Relaxed point defects in LiZn6Al17Te32 (P2)

Each is one defect in a periodic cell, named by the atoms that it adds and removes. Nearby atoms may have rearranged, and its site needn't be the most stable one. Unless it was free, the lattice is the bulk crystal's, which may come from another functional.

One Te vacancy (Al17LiTe31Zn6, charge +2), relaxed in r2SCAN:
55
Lattice="0 11.9116 0 0.0002 0 12.1069 12.1139 0 0.0002" pbc="T T T"
Al 3.022 2.989 0.03
Te 7.452 1.595 1.431
Te 1.625 7.526 1.363
Te 7.662 7.591 1.421
Te 4.456 10.343 1.457
Te 1.469 1.611 1.626
Te 4.685 4.378 1.557
Te 10.696 4.367 1.566
Al 3.082 0.095 2.949
Zn 9.071 5.944 2.944
Zn 3.092 5.904 2.994
Al 6.042 8.93 3.001
Al 8.554 0.374 3.355
Al 0.421 8.44 3.399
Te 4.626 1.578 4.461
Te 10.601 1.6 4.451
Te 1.425 4.39 4.457
Te 7.515 4.416 4.475
Te 4.488 7.516 4.589
Te 10.538 7.48 4.641
Te 1.61 10.409 4.602
Te 7.662 10.279 4.655
Al 3.041 3.006 6.002
Zn 6.017 0.012 6.092
Al 9.065 3.094 6.132
Al 0.014 5.889 6.107
Al 6.028 5.939 6.057
Al 12.048 11.895 6.068
Te 1.575 7.503 7.452
Te 7.606 7.514 7.47
Te 4.481 10.323 7.489
Te 10.505 10.351 7.526
Te 1.45 1.543 7.588
Te 7.487 1.602 7.609
Te 4.62 4.351 7.629
Te 10.726 4.364 7.708
Al 9.028 0.077 9.091
Zn 3.044 5.96 9.074
Zn 9.095 5.995 9.087
Al 0.065 8.914 9.071
Al 6.076 8.946 9.075
Al 3.021 11.829 9.072
Te 4.528 1.581 10.466
Te 10.598 1.587 10.475
Te 1.456 4.398 10.54
Te 7.492 4.435 10.525
Te 4.514 7.531 10.644
Te 1.658 10.249 10.609
Te 7.685 10.332 10.649
Te 10.555 7.583 10.678
Li 0.148 0.093 11.93
Al 9.12 3.034 12.025
Zn 5.965 11.859 11.983
Al 12.088 5.935 12.067
Al 6.079 5.995 12.094

One Te vacancy (Al17LiTe31Zn6, charge -2), loosely relaxed in r2SCAN:
55
Lattice="0 11.9116 0 0.0002 0 12.1069 12.1139 0 0.0002" pbc="T T T"
Al 3.057 2.968 0.016
Al 12.065 5.927 0.024
Li 0.126 0.007 0.067
Te 7.584 7.515 1.425
Te 7.548 1.532 1.479
Te 10.625 4.278 1.513
Te 1.485 7.553 1.472
Te 10.503 10.336 1.461
Te 4.43 10.398 1.516
Te 4.654 4.401 1.562
Te 1.546 1.656 1.676
Zn 9.041 5.897 2.967
Zn 3.023 5.991 2.981
Al 6.042 8.958 3.008
Al 9.071 11.874 2.968
Al 3.014 0.071 3.122
Al 12.033 8.995 3.067
Te 10.638 1.627 4.366
Te 4.665 1.58 4.541
Te 7.471 4.377 4.544
Te 1.443 4.472 4.516
Te 4.481 7.549 4.603
Te 10.493 7.493 4.593
Te 7.65 10.338 4.583
Te 1.44 10.446 4.706
Al 3.074 3.058 6.032
Al 9.075 2.926 6.078
Al 6.056 6.005 6.07
Al 12.066 6.003 6.091
Zn 6.149 0.021 6.151
Al 11.706 0.048 6.342
Te 7.637 7.552 7.514
Te 4.494 10.348 7.506
Te 1.52 1.618 7.587
Te 10.692 4.358 7.623
Te 1.237 7.702 7.602
Te 7.935 1.199 7.69
Te 4.554 4.518 7.653
Al 10.091 11.423 8.565
Zn 9.081 5.924 9.086
Zn 2.867 6.142 9.073
Al 6.091 8.991 9.132
Al 2.978 11.851 9.067
Al 11.644 9.271 9.173
Te 10.799 1.446 10.39
Te 4.559 1.531 10.482
Te 7.479 4.32 10.488
Te 1.464 4.427 10.579
Te 1.583 10.277 10.566
Te 7.753 10.334 10.557
Te 4.498 7.541 10.667
Te 10.453 7.461 10.762
Al 9.153 2.802 11.898
Al 6.067 5.93 12.05
Zn 6.111 11.826 11.988

One Te vacancy (Al17LiTe31Zn6, charge +1, atomic moments summing to 0.4 μB), relaxed in r2SCAN:
55
Lattice="0 11.9116 0 0.0002 0 12.1069 12.1139 0 0.0002" pbc="T T T"
Te 1.588 7.53 1.342
Te 7.453 1.599 1.424
Te 7.648 7.584 1.412
Te 4.685 4.365 1.535
Te 4.438 10.37 1.47
Te 1.485 1.625 1.606
Te 10.687 4.38 1.551
Zn 3.034 5.913 2.907
Al 3.054 0.11 2.999
Zn 9.088 5.967 2.967
Al 6.032 8.936 2.983
Al 8.546 0.394 3.369
Al 0.838 7.983 3.816
Te 4.636 1.614 4.465
Te 10.585 1.629 4.451
Te 1.412 4.371 4.453
Te 7.506 4.418 4.468
Te 4.473 7.506 4.547
Te 10.501 7.507 4.613
Te 7.653 10.284 4.644
Te 1.597 10.477 4.606
Al 3.039 3.025 6.01
Al 12.064 5.929 6.039
Al 6.021 5.958 6.033
Zn 5.998 0.01 6.084
Al 12.091 0.021 6.05
Al 9.049 3.103 6.135
Te 1.544 7.5 7.435
Te 7.601 7.527 7.458
Te 4.473 10.313 7.486
Te 10.524 10.377 7.504
Te 1.451 1.587 7.618
Te 7.48 1.593 7.61
Te 4.618 4.387 7.624
Te 10.716 4.372 7.696
Al 9.04 0.073 9.08
Zn 3.026 5.979 9.068
Zn 9.096 5.999 9.073
Al 0.058 8.921 9.06
Al 6.068 8.94 9.074
Al 3.012 11.833 9.059
Te 4.541 1.567 10.449
Te 10.596 1.561 10.508
Te 1.451 4.394 10.519
Te 7.485 4.436 10.505
Te 1.648 10.26 10.604
Te 7.68 10.335 10.638
Te 4.503 7.537 10.65
Te 10.556 7.581 10.661
Li 0.132 0.055 11.989
Al 9.116 3.048 12.021
Zn 5.962 11.854 11.991
Al 3.029 2.987 12.105
Al 6.072 5.988 12.085
Al 12.11 5.95 12.07

One Te vacancy (Al17LiTe31Zn6, charge -1, atomic moments summing to 0.4 μB), loosely relaxed in r2SCAN:
55
Lattice="0 11.9116 0 0.0002 0 12.1069 12.1139 0 0.0002" pbc="T T T"
Al 3.056 2.984 0.018
Li 0.103 11.91 0.082
Te 7.591 7.515 1.426
Te 7.562 1.555 1.514
Te 10.647 4.334 1.505
Te 1.499 7.563 1.465
Te 10.499 10.325 1.476
Te 4.463 10.411 1.481
Te 4.656 4.403 1.567
Te 1.537 1.66 1.661
Zn 9.055 5.915 2.983
Zn 3.009 5.975 2.976
Al 6.04 8.952 3.002
Al 9.067 11.854 2.984
Al 3.031 0.082 3.078
Al 12.032 8.971 3.063
Te 10.649 1.549 4.456
Te 4.636 1.588 4.542
Te 7.496 4.351 4.529
Te 1.411 4.455 4.499
Te 4.481 7.53 4.589
Te 10.488 7.51 4.616
Te 7.638 10.329 4.593
Te 1.505 10.395 4.676
Al 3.016 3.034 6.028
Al 6.042 5.966 6.046
Zn 6.123 0.011 6.112
Al 9.101 2.951 6.102
Al 12.063 5.996 6.081
Al 11.828 11.836 6.297
Te 7.629 7.527 7.481
Te 1.292 7.698 7.549
Te 4.5 10.349 7.505
Te 1.47 1.565 7.62
Te 4.53 4.486 7.642
Te 7.88 1.238 7.676
Te 10.711 4.366 7.652
Al 9.77 11.471 8.833
Zn 9.081 5.938 9.078
Zn 2.899 6.133 9.072
Al 6.107 8.969 9.088
Al 11.752 9.269 9.085
Al 3.003 11.845 9.081
Te 10.757 1.469 10.446
Te 4.569 1.543 10.481
Te 7.478 4.347 10.487
Te 1.467 4.443 10.566
Te 1.562 10.285 10.564
Te 7.795 10.308 10.555
Te 10.478 7.524 10.689
Te 4.518 7.565 10.656
Al 9.135 2.871 11.942
Zn 6.148 11.884 11.996
Al 6.064 5.94 12.059
Al 12.078 5.974 12.099

One Li vacancy (Al17Te32Zn6, charge -1), relaxed in r2SCAN:
55
Lattice="0 11.9116 0 0.0002 0 12.1069 12.1139 0 0.0002" pbc="T T T"
Al 3.024 2.936 0.066
Te 7.621 7.56 1.418
Te 10.6 10.44 1.437
Te 1.439 1.514 1.498
Te 10.665 4.375 1.544
Te 1.51 7.557 1.463
Te 4.459 10.37 1.493
Te 7.526 1.563 1.598
Te 4.648 4.392 1.576
Al 2.992 0.113 2.97
Zn 3.007 5.959 2.977
Zn 9.086 5.97 2.976
Al 6.059 8.955 3.023
Al 11.996 8.98 3.01
Al 9.078 11.808 2.965
Te 4.604 1.575 4.469
Te 10.618 1.559 4.475
Te 1.43 4.38 4.463
Te 7.524 4.4 4.499
Te 4.494 7.509 4.587
Te 10.536 7.49 4.626
Te 7.648 10.325 4.623
Te 1.595 10.358 4.602
Al 0.001 0.01 6.04
Zn 6.057 0.004 6.045
Al 3.037 3.001 6.013
Al 9.084 3.005 6.106
Al 6.045 5.948 6.05
Al 12.099 5.919 6.052
Te 1.565 7.494 7.454
Te 7.597 7.506 7.51
Te 4.483 10.347 7.501
Te 10.544 10.378 7.516
Te 1.484 1.548 7.625
Te 7.511 1.567 7.631
Te 4.616 4.373 7.629
Te 10.721 4.341 7.674
Al 9.105 0.095 9.14
Zn 9.099 5.944 9.087
Zn 3.024 5.972 9.091
Al 0.107 8.961 9.09
Al 6.056 8.959 9.092
Al 3.016 11.803 9.141
Te 4.572 1.56 10.498
Te 10.676 1.471 10.616
Te 1.477 4.398 10.576
Te 7.498 4.409 10.556
Te 10.58 7.541 10.622
Te 7.676 10.338 10.646
Te 4.487 7.549 10.671
Te 1.521 10.401 10.665
Al 9.106 2.921 12.046
Zn 6.056 0.007 12.097
Al 6.052 5.973 12.104
Al 12.107 5.961 12.101

One Al vacancy (Al16LiTe32Zn6, charge -3), relaxed in r2SCAN:
55
Lattice="0 11.9116 0 0.0002 0 12.1069 12.1139 0 0.0002" pbc="T T T"
Al 3.044 2.945 0.03
Li 0.012 11.891 0.003
Te 1.521 7.505 1.43
Te 7.605 7.52 1.458
Te 10.468 10.321 1.498
Te 4.478 10.363 1.46
Te 7.521 1.549 1.59
Te 1.52 1.59 1.615
Te 10.691 4.334 1.581
Te 4.633 4.406 1.568
Zn 9.116 5.948 3.022
Zn 3.002 5.968 3.024
Al 0.024 9.026 3.031
Al 6.055 8.975 3.033
Al 9.132 0.015 3.063
Al 2.988 11.885 3.056
Te 10.651 1.475 4.543
Te 4.6 1.557 4.467
Te 1.475 4.376 4.519
Te 7.512 4.409 4.507
Te 4.492 7.538 4.604
Te 10.59 7.51 4.591
Te 7.651 10.336 4.611
Te 1.565 10.382 4.587
Zn 6.06 0.006 6.048
Al 9.112 2.908 6.004
Al 12.107 5.929 6.046
Al 6.055 5.969 6.047
Al 3.032 2.92 6.113
Te 1.508 7.524 7.486
Te 7.612 7.54 7.494
Te 4.479 10.364 7.516
Te 10.56 10.419 7.516
Te 1.467 1.506 7.56
Te 7.512 1.561 7.632
Te 10.688 4.346 7.61
Te 4.636 4.407 7.626
Al 2.968 0.031 9.042
Zn 9.112 5.952 9.045
Zn 2.986 5.964 9.051
Al 6.059 8.975 9.08
Al 12.075 9.03 9.058
Al 9.109 11.88 9.054
Te 4.59 1.554 10.516
Te 10.587 1.578 10.492
Te 1.462 4.365 10.555
Te 7.515 4.421 10.566
Te 4.501 7.515 10.639
Te 10.572 7.499 10.65
Te 1.646 10.307 10.597
Te 7.654 10.336 10.668
Zn 6.059 0.006 12.1
Al 9.086 2.938 12.093
Al 12.1 5.918 12.1
Al 6.053 5.969 12.103

One Al vacancy (Al16LiTe32Zn6, charge -2, atomic moments summing to 0.6 μB), relaxed in r2SCAN:
55
Lattice="0 11.9116 0 0.0002 0 12.1069 12.1139 0 0.0002" pbc="T T T"
Al 3.044 2.948 0.039
Li 0.004 11.894 0.002
Te 1.517 7.507 1.436
Te 7.607 7.524 1.446
Te 10.468 10.322 1.493
Te 4.487 10.361 1.452
Te 1.508 1.588 1.614
Te 7.526 1.559 1.594
Te 10.686 4.338 1.569
Te 4.635 4.404 1.576
Zn 2.993 5.96 3.018
Zn 9.114 5.957 3.01
Al 0.013 9.031 3.035
Al 6.057 8.968 3.028
Al 2.999 11.892 3.033
Al 9.126 0.009 3.051
Te 4.597 1.557 4.463
Te 1.453 4.372 4.513
Te 7.52 4.403 4.492
Te 10.65 1.406 4.617
Te 4.489 7.531 4.599
Te 10.583 7.517 4.594
Te 7.648 10.337 4.614
Te 1.59 10.383 4.588
Zn 6.058 0.006 6.043
Al 9.104 2.921 6.019
Al 12.097 5.933 6.046
Al 6.063 5.968 6.028
Al 3.026 2.925 6.083
Te 1.515 7.529 7.47
Te 7.622 7.541 7.502
Te 4.482 10.351 7.503
Te 10.585 10.469 7.509
Te 1.471 1.495 7.612
Te 7.489 1.574 7.633
Te 4.628 4.403 7.617
Te 10.688 4.351 7.618
Zn 2.997 5.979 9.038
Al 9.069 0.002 9.071
Zn 9.11 5.947 9.056
Al 6.054 8.969 9.086
Al 12.1 9.009 9.064
Al 3.009 11.899 9.077
Te 4.597 1.561 10.521
Te 10.594 1.583 10.479
Te 1.477 4.368 10.54
Te 7.503 4.42 10.558
Te 4.492 7.518 10.645
Te 10.566 7.509 10.644
Te 1.639 10.301 10.611
Te 7.662 10.325 10.666
Zn 6.07 0.006 12.104
Al 9.079 2.945 12.081
Al 12.1 5.92 12.092
Al 6.048 5.968 12.104

One interstitial Te atom (Al17LiTe33Zn6, charge -2), loosely relaxed in r2SCAN:
57
Lattice="0 11.9116 0 0.0002 0 12.1069 12.1139 0 0.0002" pbc="T T T"
Zn 6.054 11.88 0.006
Li 0.098 11.847 0.065
Te 1.415 7.514 1.423
Te 7.607 7.515 1.442
Te 10.376 10.334 1.406
Te 10.685 4.283 1.548
Te 4.623 4.488 1.519
Te 1.621 1.617 1.597
Te 7.551 1.556 1.558
Te 4.474 10.382 1.563
Zn 9.062 5.847 2.923
Al 11.748 8.756 2.942
Al 3.497 0.468 2.984
Zn 2.965 6.025 2.983
Al 9.068 11.845 3.028
Al 6.089 8.947 3.072
Te 5.292 2.025 4.177
Te 10.66 1.474 4.549
Te 1.469 4.435 4.479
Te 7.613 4.445 4.612
Te 10.347 7.335 4.617
Te 4.505 7.51 4.611
Te 1.144 9.749 4.655
Te 7.664 10.329 4.664
Te 2.501 0.55 5.344
Al 3.23 2.964 5.827
Zn 6.062 0.167 5.942
Al 12.107 5.959 6.031
Al 9.16 2.969 6.148
Al 6.047 5.949 6.091
Al 0.115 11.828 6.152
Te 1.569 7.469 7.523
Te 7.572 7.551 7.53
Te 4.505 10.477 7.519
Te 4.628 4.328 7.624
Te 10.531 10.292 7.601
Te 7.571 1.557 7.676
Te 10.745 4.392 7.688
Te 1.138 1.648 8.164
Al 2.894 0.004 9.147
Zn 3.021 5.918 9.078
Zn 9.083 5.963 9.062
Al 6.019 9.019 9.083
Al 9.095 -0.001 9.154
Al 0.085 8.905 9.153
Te 4.601 1.535 10.523
Te 10.625 1.539 10.55
Te 1.464 4.373 10.547
Te 7.499 4.407 10.534
Te 4.492 7.529 10.643
Te 10.558 7.487 10.668
Te 1.699 10.19 10.708
Te 7.665 10.3 10.687
Al 9.08 2.924 12.052
Al 3.073 2.988 12.099
Al 12.105 5.882 12.092
Al 6.07 5.992 12.058

One interstitial Te atom (Al17LiTe33Zn6, charge -1, atomic moments summing to 0.5 μB), relaxed in r2SCAN:
57
Lattice="0 11.9116 0 0.0002 0 12.1069 12.1139 0 0.0002" pbc="T T T"
Li 0.121 11.896 0.068
Te 7.632 7.534 1.447
Te 10.401 10.381 1.402
Te 4.637 4.49 1.525
Te 1.445 7.516 1.45
Te 4.514 10.384 1.495
Te 7.539 1.578 1.578
Te 1.652 1.693 1.563
Te 10.705 4.308 1.56
Al 3.601 0.542 2.792
Zn 9.069 5.859 2.931
Al 11.738 8.768 2.896
Zn 2.969 5.975 3.024
Al 9.053 11.856 3.03
Al 6.086 8.944 3.066
Te 5.176 2.029 4.354
Te 10.651 1.51 4.526
Te 1.443 4.376 4.508
Te 7.584 4.428 4.574
Te 10.373 7.344 4.631
Te 4.48 7.521 4.606
Te 7.669 10.321 4.66
Te 0.997 9.66 4.833
Te 2.549 0.25 5.091
Zn 6.113 0.125 5.998
Al 2.981 2.796 6.017
Al 9.137 2.983 6.143
Al 5.999 5.926 6.084
Al 12.11 5.924 6.054
Al 0.049 11.864 6.139
Te 7.561 7.514 7.515
Te 4.532 10.44 7.52
Te 4.581 4.307 7.612
Te 1.563 7.427 7.566
Te 10.515 10.354 7.637
Te 7.567 1.579 7.694
Te 10.725 4.379 7.694
Te 1.281 1.68 7.99
Zn 3.066 5.912 9.099
Zn 9.078 5.964 9.074
Al 0.08 8.915 9.147
Al 6.043 8.99 9.099
Al 2.977 11.895 9.131
Al 9.089 0.038 9.189
Te 4.627 1.565 10.488
Te 1.458 4.406 10.537
Te 7.497 4.414 10.549
Te 10.638 1.568 10.568
Te 4.495 7.54 10.665
Te 10.548 7.511 10.669
Te 1.691 10.247 10.683
Te 7.682 10.303 10.69
Al 3.097 3.046 12.05
Al 9.09 2.965 12.073
Al 12.102 5.914 12.091
Al 6.086 6.01 12.077
Zn 6.094 11.907 12.074

One interstitial Li atom (Al17Li2Te32Zn6, charge +1), relaxed in r2SCAN:
57
Lattice="0 11.9116 0 0.0002 0 12.1069 12.1139 0 0.0002" pbc="T T T"
Li 3.017 8.906 0.029
Li 12.056 0.041 0.083
Al 3.071 2.95 0.065
Al 6.108 5.909 0.059
Te 7.648 7.518 1.448
Te 10.496 10.28 1.517
Te 7.557 1.541 1.608
Te 1.511 1.599 1.633
Te 4.693 4.342 1.615
Te 10.686 4.34 1.578
Te 1.464 7.402 1.596
Te 4.595 10.428 1.595
Zn 9.104 5.931 3.023
Al 9.07 11.812 3.033
Al 3.027 0.084 3.059
Zn 3.091 5.861 3.078
Al 6.125 8.877 3.099
Al 12.013 8.934 3.105
Te 10.645 1.541 4.485
Te 4.635 1.561 4.499
Te 1.445 4.344 4.502
Te 7.531 4.359 4.508
Te 4.519 7.474 4.632
Te 1.617 10.325 4.637
Te 10.533 7.463 4.681
Te 7.685 10.289 4.677
Al 3.071 2.989 6.037
Al 9.103 2.993 6.118
Al 0.003 5.893 6.071
Al 6.085 5.907 6.08
Al 0.014 11.904 6.06
Zn 6.085 11.895 6.058
Te 1.59 7.475 7.46
Te 7.648 7.486 7.506
Te 4.51 10.317 7.506
Te 10.536 10.353 7.508
Te 1.499 1.543 7.631
Te 7.516 1.555 7.636
Te 4.665 4.32 7.657
Te 10.744 4.326 7.684
Zn 3.012 5.883 9.034
Al 0.044 8.872 9.04
Al 9.085 0.056 9.115
Zn 9.11 5.911 9.09
Al 6.128 8.954 9.068
Al 3.088 11.849 9.079
Te 4.595 1.54 10.524
Te 10.63 1.593 10.496
Te 1.485 10.429 10.546
Te 1.494 4.361 10.583
Te 7.507 4.384 10.566
Te 4.602 7.407 10.576
Te 10.582 7.508 10.65
Te 7.724 10.304 10.667
Zn 6.139 0.014 12.066
Al 9.099 2.945 12.087
Al 12.092 5.891 12.09

One interstitial Zn atom (Al17LiTe32Zn7, charge +2), relaxed in r2SCAN:
57
Lattice="0 11.9116 0 0.0002 0 12.1069 12.1139 0 0.0002" pbc="T T T"
Zn 2.989 8.974 0.004
Li 11.974 0.113 0.098
Al 3.019 2.997 0.075
Al 6.073 5.934 0.102
Te 7.615 7.564 1.443
Te 10.433 10.329 1.495
Te 7.509 1.594 1.62
Te 1.438 1.655 1.629
Te 4.65 4.369 1.637
Te 10.655 4.396 1.586
Te 1.46 7.464 1.567
Te 4.525 10.462 1.567
Zn 9.074 5.982 3.033
Al 9.023 11.857 3.036
Al 2.934 0.144 3.065
Zn 3.078 5.9 3.102
Al 6.077 8.882 3.097
Al 11.972 9.026 3.087
Te 4.585 1.592 4.488
Te 10.595 1.582 4.492
Te 1.393 4.401 4.496
Te 7.491 4.419 4.511
Te 1.572 10.368 4.64
Te 4.46 7.532 4.652
Te 10.518 7.527 4.652
Te 7.612 10.333 4.658
Al 3.018 3.028 6.03
Zn 6.037 0.028 6.057
Al 12.074 0.035 6.065
Al 9.054 3.044 6.121
Al 6.038 5.955 6.088
Al 12.07 5.952 6.072
Te 1.55 7.538 7.465
Te 7.588 7.536 7.527
Te 4.452 10.359 7.515
Te 10.503 10.396 7.535
Te 1.441 1.587 7.642
Te 7.462 1.603 7.633
Te 4.608 4.367 7.657
Te 10.693 4.388 7.683
Zn 2.925 5.906 9.019
Al 3.068 0.01 9.076
Al 9.031 0.112 9.114
Zn 9.057 5.956 9.095
Al 12.103 8.888 9.056
Al 6.084 9.03 9.075
Te 4.556 1.607 10.528
Te 10.575 1.657 10.484
Te 1.442 4.39 10.578
Te 7.449 4.434 10.571
Te 4.532 7.451 10.605
Te 1.462 10.467 10.589
Te 10.523 7.558 10.667
Te 7.682 10.353 10.679
Zn 6.117 0.095 12.042
Al 9.053 3.001 12.094
Al 12.039 5.925 12.062

One interstitial Al atom (Al18LiTe32Zn6, charge +3), loosely relaxed in r2SCAN:
57
Lattice="0 11.9116 0 0.0002 0 12.1069 12.1139 0 0.0002" pbc="T T T"
Al 3.039 8.922 0.01
Li 11.994 0.084 0.117
Al 3.07 2.943 0.076
Al 6.146 5.86 0.138
Te 7.675 7.517 1.443
Te 10.475 10.278 1.487
Te 1.478 1.608 1.623
Te 7.55 1.551 1.623
Te 4.705 4.3 1.644
Te 10.712 4.34 1.584
Te 1.524 7.406 1.562
Te 4.574 10.41 1.559
Zn 9.13 5.924 3.032
Al 9.067 11.81 3.032
Al 2.953 0.113 3.081
Zn 3.173 5.821 3.135
Al 6.142 8.8 3.116
Al 12.008 9.009 3.099
Te 4.63 1.545 4.483
Te 10.641 1.531 4.485
Te 1.437 4.355 4.49
Te 7.539 4.373 4.507
Te 10.571 7.479 4.64
Te 1.621 10.32 4.649
Te 4.507 7.486 4.668
Te 7.655 10.287 4.657
Al 3.067 2.985 6.029
Al 9.1 2.993 6.117
Al 0 5.904 6.067
Al 6.089 5.901 6.091
Al 0.005 11.906 6.065
Zn 6.079 11.896 6.056
Te 1.603 7.497 7.45
Te 7.626 7.491 7.532
Te 4.487 10.311 7.508
Te 10.558 10.351 7.538
Te 1.482 1.546 7.646
Te 7.503 1.555 7.63
Te 4.663 4.314 7.661
Te 10.738 4.342 7.679
Zn 2.935 5.83 8.979
Al 0.018 8.807 9.038
Al 9.081 0.071 9.105
Zn 9.094 5.902 9.086
Al 6.14 9.013 9.059
Al 3.136 11.901 9.057
Te 4.613 1.567 10.522
Te 10.628 1.613 10.473
Te 1.492 4.328 10.571
Te 7.489 4.38 10.568
Te 4.575 7.396 10.615
Te 1.518 10.412 10.6
Te 10.559 7.508 10.666
Te 7.744 10.301 10.675
Zn 6.215 0.076 11.996
Al 12.068 5.853 12.028
Al 9.104 2.948 12.091

One interstitial Al atom (Al18LiTe32Zn6, charge +2, atomic moments summing to 0.4 μB), loosely relaxed in r2SCAN:
57
Lattice="0 11.9116 0 0.0002 0 12.1069 12.1139 0 0.0002" pbc="T T T"
Li 12.055 0.029 0.09
Al 3.06 2.961 0.07
Al 6.126 5.896 0.062
Al 3.221 8.724 0.144
Te 7.645 7.537 1.422
Te 10.459 10.299 1.502
Te 1.467 1.627 1.62
Te 7.539 1.574 1.619
Te 10.677 4.336 1.601
Te 4.681 4.361 1.61
Te 1.349 7.378 1.641
Te 4.623 10.549 1.607
Zn 9.089 5.937 3.029
Al 9.053 11.829 3.03
Al 2.966 0.155 3.088
Zn 3.099 5.852 3.099
Al 6.123 8.859 3.088
Al 11.921 8.971 3.14
Te 10.643 1.523 4.501
Te 4.621 1.59 4.493
Te 1.434 4.348 4.515
Te 7.52 4.356 4.507
Te 4.49 7.499 4.625
Te 1.603 10.324 4.629
Te 10.472 7.477 4.711
Te 7.657 10.305 4.662
Zn 6.069 0.005 6.044
Al 3.066 2.988 6.064
Al 9.098 2.996 6.121
Al 6.079 5.925 6.063
Al 12.083 5.899 6.064
Al 0.022 11.901 6.073
Te 1.592 7.486 7.427
Te 7.707 7.489 7.433
Te 4.5 10.314 7.478
Te 7.511 1.551 7.634
Te 10.616 10.349 7.592
Te 1.494 1.512 7.68
Te 4.667 4.334 7.658
Te 10.747 4.315 7.689
Zn 2.949 5.845 8.963
Al 6.199 8.986 8.966
Al 9.091 0.073 9.116
Zn 9.09 5.892 9.062
Al 0.075 8.792 9.092
Al 3.144 11.84 9.098
Te 4.685 7.354 10.415
Te 4.602 1.586 10.508
Te 10.645 1.597 10.493
Te 1.481 4.372 10.587
Te 7.508 4.369 10.559
Te 10.535 7.502 10.653
Te 1.635 10.291 10.68
Te 7.727 10.304 10.652
Zn 6.203 0.097 12.007
Al 9.107 2.94 12.095
Al 12.021 5.862 12.067

Te in place of one Li atom (Al17Te33Zn6, charge +1), relaxed in r2SCAN:
56
Lattice="0 11.9116 0 0.0002 0 12.1069 12.1139 0 0.0002" pbc="T T T"
Al 9.019 3.06 0.009
Te 11.578 0.391 0.767
Te 1.527 7.548 1.427
Te 7.587 7.528 1.495
Te 10.07 9.948 1.546
Te 4.454 10.364 1.466
Te 7.487 1.561 1.553
Te 4.688 4.432 1.564
Te 10.67 4.409 1.567
Te 1.761 1.994 1.809
Al 3.121 0.095 3.015
Zn 3.013 5.961 2.985
Al 12.009 8.84 3.022
Al 8.971 11.84 3.01
Zn 9.075 5.955 3.055
Al 6.027 8.965 3.074
Te 10.594 1.546 4.45
Te 4.648 1.592 4.53
Te 1.424 4.419 4.504
Te 7.493 4.373 4.494
Te 1.52 10.398 4.49
Te 4.462 7.505 4.603
Te 10.533 7.473 4.692
Te 7.601 10.342 4.686
Al 12.091 0.017 6.026
Al 3.04 3.028 6.029
Al 6.032 5.944 6.047
Zn 6.053 0.009 6.119
Al 9.07 3.013 6.095
Al 0.02 5.927 6.116
Te 1.593 7.531 7.443
Te 7.598 7.515 7.481
Te 4.476 10.331 7.478
Te 10.557 10.337 7.496
Te 1.469 1.541 7.595
Te 4.628 4.375 7.649
Te 7.538 1.591 7.685
Te 10.691 4.344 7.681
Zn 3.045 6.006 9.067
Zn 9.071 5.968 9.061
Al 0.124 8.935 9.086
Al 6.043 8.934 9.061
Al 3.005 11.791 9.079
Al 9.06 11.876 9.067
Te 4.581 1.541 10.429
Te 10.61 1.652 10.484
Te 1.467 4.421 10.519
Te 7.464 4.449 10.533
Te 10.576 7.533 10.6
Te 1.595 10.345 10.622
Te 7.667 10.306 10.647
Te 4.482 7.574 10.672
Al 3.162 3.077 12.013
Zn 6.025 0.003 12.051
Al 6.05 6.016 12.095
Al 12.103 5.966 12.077

Te in place of one Li atom (Al17Te33Zn6, charge +3), loosely relaxed in r2SCAN:
56
Lattice="0 11.9116 0 0.0002 0 12.1069 12.1139 0 0.0002" pbc="T T T"
Al 6.063 5.998 0.008
Te 12.112 11.878 0.015
Al 9.024 3.093 0.065
Te 1.552 7.54 1.435
Te 7.607 7.558 1.474
Te 4.456 10.362 1.466
Te 7.514 1.566 1.573
Te 4.687 4.41 1.598
Te 10.691 4.407 1.595
Te 10.24 10.116 1.569
Te 1.561 1.857 1.794
Zn 3.059 5.979 3.002
Zn 9.056 5.958 3.04
Al 3.092 0.031 3.051
Al 12.079 8.828 3.069
Al 6.029 8.949 3.064
Al 8.964 11.894 3.084
Te 1.474 4.372 4.449
Te 4.635 1.589 4.468
Te 10.62 1.559 4.46
Te 7.479 4.383 4.475
Te 4.47 7.526 4.622
Te 1.573 10.343 4.58
Te 10.526 7.47 4.67
Te 7.647 10.294 4.672
Al 12.111 0.006 6.026
Al 3.076 3.017 6.025
Al 0.008 5.878 6.042
Al 9.051 3.026 6.076
Al 6.04 5.946 6.052
Zn 6.061 11.908 6.052
Te 1.601 7.468 7.409
Te 7.619 7.522 7.469
Te 4.487 10.331 7.477
Te 10.559 10.353 7.505
Te 1.462 1.563 7.605
Te 7.494 1.596 7.644
Te 4.653 4.349 7.651
Te 10.681 4.345 7.661
Zn 3.046 5.943 9.044
Al 0.025 8.801 8.997
Al 3.098 11.907 9.015
Al 8.998 11.886 9.029
Zn 9.063 5.971 9.059
Al 6.073 8.932 9.058
Te 10.573 1.725 10.381
Te 4.558 1.573 10.521
Te 1.444 4.418 10.537
Te 7.478 4.42 10.531
Te 1.818 10.094 10.486
Te 4.495 7.531 10.634
Te 10.544 7.538 10.638
Te 7.668 10.324 10.658
Zn 6.045 0.001 12.084
Al 3.092 3.101 12.086
Al 12.104 5.971 12.096
